Relaxed structures: P63/mmc Zn(0001) on Fm-3m Rb2Se(111)

19 cells of Zn(0001) on 4 of Rb2Se(111), with [8-1-70] along [10-1]; the film is strained by −1.3% and −1.3% in the plane and +3.1% along its normal. The learned potential PET-MAD placed the film on the substrate, for up to three pairs of terminations. DFT then relaxed up to 6 Å on each side of the interface, with the rest of the substrate held and the rest of the film rigid, and the same atoms of each slab alone.

The interface (Rb32Se16Zn95), relaxed in r2SCAN+rVV10:
143
Lattice="11.3034 0 0 -5.6517 9.789 0 0 0 43.2" pbc="T T F"
Rb -0.002 3.27 7.479
Rb 5.649 3.27 7.479
Rb -2.828 8.164 7.479
Rb 2.823 8.164 7.479
Se -0.002 0.01 8.651
Se 5.649 0.01 8.651
Se -2.828 4.905 8.651
Se 2.823 4.905 8.651
Rb 2.827 1.638 9.858
Rb 8.478 1.638 9.858
Rb 0.001 6.532 9.858
Rb 5.653 6.532 9.858
Rb 0 0 12.154
Rb 5.652 0 12.154
Rb -2.826 4.894 12.154
Rb 2.826 4.894 12.154
Se 2.826 1.632 13.307
Se 8.477 1.632 13.307
Se 0 6.526 13.307
Se 5.652 6.526 13.307
Rb 0 3.263 14.461
Rb 5.652 3.263 14.461
Rb -2.826 8.158 14.461
Rb 2.826 8.158 14.461
Rb 2.826 1.632 16.768
Rb 8.477 1.632 16.768
Rb 0 6.526 16.768
Rb 5.652 6.526 16.768
Se 0 3.263 17.922
Se 5.652 3.263 17.922
Se -2.826 8.158 17.922
Se 2.826 8.158 17.922
Rb 0 0 19.076
Rb 5.652 0 19.076
Rb -2.826 4.894 19.076
Rb 2.826 4.894 19.076
Rb 5.686 3.241 21.422
Rb -2.795 8.199 21.419
Rb 2.802 8.16 21.426
Rb 0.013 3.268 21.602
Se 5.67 0.011 22.253
Se 2.899 4.852 22.582
Se -2.8 4.981 22.581
Se 5.596 9.765 22.579
Rb 5.665 6.532 23.021
Rb 2.902 1.536 23.338
Rb 8.38 1.64 23.339
Rb 0.068 6.638 23.335
Zn 3.446 4.937 25.249
Zn 8.16 5.417 25.256
Zn 5.415 9.255 25.253
Zn 5.933 4.016 26.041
Zn 3.341 7.548 26.043
Zn -3.575 8.04 26.039
Zn 6.255 1.398 26.228
Zn -0.575 1.889 26.226
Zn 1.505 3.443 26.22
Zn -0.881 4.472 26.227
Zn 5.679 6.554 26.212
Zn 0.931 8.601 26.219
Zn -1.465 9.613 26.229
Zn 8.707 0.316 26.324
Zn 3.883 2.487 26.328
Zn 1.27 6.013 26.347
Zn -1.223 7.019 26.326
Zn 1.776 0.818 26.357
Zn 8.313 3 26.359
Zn 6.581 5.321 28.491
Zn 4.204 6.351 28.512
Zn 6.288 7.899 28.516
Zn 7.177 0.166 28.599
Zn 0.324 0.662 28.6
Zn 4.79 1.2 28.59
Zn 9.268 1.702 28.59
Zn 2.422 2.25 28.601
Zn 6.872 2.766 28.601
Zn 0.037 3.261 28.597
Zn 4.508 3.808 28.584
Zn -2.352 4.314 28.6
Zn 2.146 4.81 28.583
Zn -0.276 5.834 28.593
Zn -2.672 6.859 28.584
Zn 1.838 7.378 28.59
Zn -0.556 8.416 28.595
Zn 3.931 8.906 28.573
Zn -2.952 9.428 28.593
Zn 8.662 0.335 30.899
Zn 1.821 0.85 30.899
Zn 6.282 1.365 30.899
Zn -0.559 1.88 30.899
Zn 3.903 2.396 30.899
Zn 8.364 2.911 30.899
Zn 1.523 3.426 30.899
Zn 5.985 3.941 30.899
Zn -0.857 4.456 30.899
Zn 3.605 4.972 30.899
Zn 8.067 5.487 30.899
Zn 1.226 6.002 30.899
Zn 5.687 6.517 30.899
Zn -1.154 7.032 30.899
Zn 3.308 7.548 30.899
Zn -3.534 8.063 30.899
Zn 0.928 8.578 30.899
Zn 5.39 9.093 30.899
Zn -1.451 9.608 30.899
Zn 7.176 0.162 33.252
Zn 0.335 0.678 33.252
Zn 4.797 1.193 33.252
Zn 9.259 1.708 33.252
Zn 2.417 2.223 33.252
Zn 6.879 2.739 33.252
Zn 0.038 3.254 33.252
Zn 4.499 3.769 33.252
Zn -2.342 4.284 33.252
Zn 2.12 4.799 33.252
Zn 6.582 5.314 33.252
Zn -0.26 5.83 33.252
Zn 4.202 6.345 33.252
Zn -2.64 6.86 33.252
Zn 1.822 7.375 33.252
Zn 6.284 7.891 33.252
Zn -0.557 8.406 33.252
Zn 3.904 8.921 33.252
Zn -2.937 9.436 33.252
Zn 8.658 0.338 35.685
Zn 1.816 0.853 35.685
Zn 6.278 1.368 35.685
Zn -0.564 1.883 35.685
Zn 3.898 2.399 35.685
Zn 8.36 2.914 35.685
Zn 1.519 3.429 35.685
Zn 5.981 3.944 35.685
Zn -0.861 4.459 35.685
Zn 3.601 4.975 35.685
Zn 8.063 5.49 35.685
Zn 1.221 6.005 35.685
Zn 5.683 6.52 35.685
Zn -1.158 7.036 35.685
Zn 3.304 7.551 35.685
Zn -3.538 8.066 35.685
Zn 0.924 8.581 35.685
Zn 5.386 9.096 35.685
Zn -1.456 9.611 35.685

The strained slab of P63/mmc Zn(0001) alone (Zn95), relaxed in r2SCAN+rVV10:
95
Lattice="11.3034 0 0 -5.6517 9.789 0 0 0 23.04" pbc="T T F"
Zn 8.654 0.351 6.741
Zn 1.812 0.866 6.741
Zn 6.274 1.381 6.741
Zn -0.567 1.896 6.741
Zn 3.895 2.411 6.741
Zn 8.357 2.927 6.741
Zn 1.515 3.442 6.741
Zn 5.977 3.957 6.741
Zn -0.865 4.472 6.741
Zn 3.597 4.987 6.741
Zn 8.059 5.503 6.741
Zn 1.218 6.018 6.741
Zn 5.679 6.533 6.741
Zn -1.162 7.048 6.741
Zn 3.3 7.564 6.741
Zn -3.542 8.079 6.741
Zn 0.92 8.594 6.741
Zn 5.382 9.109 6.741
Zn -1.46 9.624 6.741
Zn 7.172 0.175 9.168
Zn 0.331 0.69 9.168
Zn 4.793 1.205 9.168
Zn 9.254 1.721 9.168
Zn 2.413 2.236 9.168
Zn 6.875 2.751 9.168
Zn 0.033 3.266 9.168
Zn 4.495 3.781 9.168
Zn -2.346 4.296 9.168
Zn 2.115 4.812 9.168
Zn 6.577 5.327 9.168
Zn -0.264 5.842 9.168
Zn 4.198 6.357 9.168
Zn -2.644 6.873 9.168
Zn 1.818 7.388 9.168
Zn 6.28 7.903 9.168
Zn -0.562 8.418 9.168
Zn 3.9 8.933 9.168
Zn -2.941 9.449 9.168
Zn 8.658 0.347 11.513
Zn 1.816 0.862 11.513
Zn 6.278 1.377 11.513
Zn -0.564 1.892 11.513
Zn 3.898 2.408 11.513
Zn 8.36 2.923 11.513
Zn 1.519 3.438 11.513
Zn 5.981 3.953 11.513
Zn -0.861 4.468 11.513
Zn 3.601 4.984 11.513
Zn 8.063 5.499 11.513
Zn 1.221 6.014 11.513
Zn 5.683 6.529 11.513
Zn -1.159 7.044 11.513
Zn 3.303 7.56 11.513
Zn -3.538 8.075 11.513
Zn 0.924 8.59 11.513
Zn 5.386 9.105 11.513
Zn -1.456 9.621 11.513
Zn 7.172 0.174 13.866
Zn 0.331 0.69 13.866
Zn 4.793 1.205 13.866
Zn 9.254 1.72 13.866
Zn 2.413 2.235 13.866
Zn 6.875 2.751 13.866
Zn 0.033 3.266 13.866
Zn 4.495 3.781 13.866
Zn -2.346 4.296 13.866
Zn 2.115 4.811 13.866
Zn 6.577 5.327 13.866
Zn -0.264 5.842 13.866
Zn 4.198 6.357 13.866
Zn -2.644 6.872 13.866
Zn 1.818 7.387 13.866
Zn 6.28 7.903 13.866
Zn -0.562 8.418 13.866
Zn 3.9 8.933 13.866
Zn -2.941 9.448 13.866
Zn 8.653 0.35 16.299
Zn 1.812 0.865 16.299
Zn 6.274 1.38 16.299
Zn -0.568 1.895 16.299
Zn 3.894 2.411 16.299
Zn 8.356 2.926 16.299
Zn 1.514 3.441 16.299
Zn 5.976 3.956 16.299
Zn -0.865 4.471 16.299
Zn 3.596 4.987 16.299
Zn 8.058 5.502 16.299
Zn 1.217 6.017 16.299
Zn 5.679 6.532 16.299
Zn -1.163 7.048 16.299
Zn 3.299 7.563 16.299
Zn -3.542 8.078 16.299
Zn 0.919 8.593 16.299
Zn 5.381 9.108 16.299
Zn -1.46 9.623 16.299
